Relaxed structures: Cu9In4 with Ag on 18 of 36 Cu sites and Zn on 8 of 16 In sites

The cell and atoms relaxed within their starting symmetry. The learned potential PET-MAD chose the sites of any additives.

The crystal (Ag18Cu18In8Zn8), relaxed in r2SCAN:
52
Lattice="9.5672 0.0148 -0.0021 0.0135 9.3508 -0.0211 -0.0019 -0.0185 9.0976" pbc="T T T"
Ag 9.565 3.397 0.046
Ag 6.149 9.292 0.074
Ag 9.428 6.1 0.154
Cu 6.192 6.391 0.229
Cu 3.462 2.89 0.252
Cu 4.834 4.675 1.332
Zn 7.878 7.796 1.381
In 1.436 1.43 1.455
Ag 7.879 1.695 1.532
Ag 1.663 7.815 1.456
Zn 7.433 4.443 1.59
In 2.093 4.981 1.594
Zn 5.195 1.948 1.837
Zn 4.519 7.366 1.812
Ag 3.497 0.166 2.938
Cu 3.338 3.124 2.964
Ag 0.033 3.349 3.048
Cu 6.376 6.201 2.967
Ag 9.271 6.228 3.033
Ag 6.388 9.163 3.06
Ag 9.305 9.203 3.091
Cu 5.763 3.767 3.533
Cu 3.942 5.541 3.587
Zn 7.554 1.968 4.217
In 1.962 7.531 4.26
Cu 4.838 1.697 4.545
Cu 1.796 4.673 4.521
Cu 7.786 4.682 4.533
Cu 4.845 7.645 4.513
In 1.954 1.809 4.774
Zn 7.487 7.348 4.878
Cu 3.932 3.797 5.438
Cu 5.7 5.537 5.451
Ag 9.436 0.007 5.826
Ag 0.091 6.107 5.95
Ag 6.333 0.165 6.01
Cu 6.332 3.093 6.042
Ag 9.38 3.199 5.971
Cu 3.337 6.235 6.102
Ag 3.484 9.16 6.155
Zn 5.265 7.353 7.222
Zn 4.461 2.007 7.253
In 2.084 4.392 7.461
In 7.513 4.919 7.49
Ag 1.585 1.531 7.619
Ag 7.971 7.798 7.626
Cu 4.795 4.658 7.718
In 1.466 7.859 7.697
In 8.039 1.471 7.772
Cu 3.527 6.472 8.825
Cu 6.12 2.971 8.917
Ag 3.473 0.029 9.083
